ScCo2Ga4 (R-3m)

This crystal was modelled from ScIr2Ga4 (R-3m; itself a constructed crystal) by replacing Ir by Co.

How was it computed?
r2SCAN: meta-GGA DFT, gave the structure
HSE12s: hybrid DFT, relaxed for itself
PBEsol: plane-wave DFT, relaxed for itself
MACE-MPA-0: machine-learned potential, relaxed for itself

Computing times, on virtual CPUs of a shared AMD EPYC server
Method | k-points | One run
r2SCAN | 11×11×11 | 84 s on 1 CPU
PBEsol | 11×11×11 | 56 s on 1 CPU
r2SCAN+rVV10 | 11×11×11 | 87 s on 4 CPUs
HSE12s | 9×9×9 | 54 s on 8 CPUs
MACE-MPA-0 | n/a | under 1 s on 1 CPU
One run is the wall time to compute the 7-atom cell from scratch, at fixed geometry with those k-points, plus any analysis of its bands, orbitals and charges, which differs between methods.

The properties listed below are for a state with no moment on Co. HSE12s tends to make a metal's bands too wide and its moments too large, so a GGA is often nearer to measurement. HSE12s is a refit of the screened hybrid HSE06, with more exact exchange of half the range. The density of states is a broadened average over interpolated bands, and can be 20% or more from the value at the Fermi level itself.

What does the calculation predict?
Property | r2SCAN | HSE12s | PBEsol | MACE-MPA-0
Formation energy (eV/atom) | −0.334 | n/a | −0.423 | −0.416
Volume per atom (Å³) | 14.50 | 14.41 | 14.30 | 14.91
Bulk modulus (GPa) | 130 | n/a | 131 | 107
Density of states at E_F (states/eV per atom) | 0.54 | 0.40 | 0.57 | n/a
Shear modulus (GPa) | 52 | n/a | 49 | 50
Debye temperature from elasticity (K) | 368 | n/a | 355 | 359
Highest phonon at Γ (cm⁻¹) | n/a | n/a | 299 | 271

It has no band gap in r2SCAN. It has none in HSE12s either.

What is known of its stability?
At 0 K, PBEsol finds no imaginary vibration at the zone centre.

Where are the atoms?
The crystal is trigonal (R-3m). Its primitive cell in JSON:
{"lattice_angstrom": [[-4.1548, 0.0, 0.0], [2.0774, -3.5982, 0.0], [2.0774, 1.1994, 6.7874]], "species": ["Sc", "Ga", "Ga", "Ga", "Ga", "Co", "Co"], "fractional": [[0.0, 0.0, 0.0], [0.2702, 0.1351, 0.4053], [0.7298, 0.8649, 0.5947], [0.7952, 0.3976, 0.1928], [0.2048, 0.6024, 0.8072], [0.5082, 0.2541, 0.7623], [0.4918, 0.7459, 0.2377]]}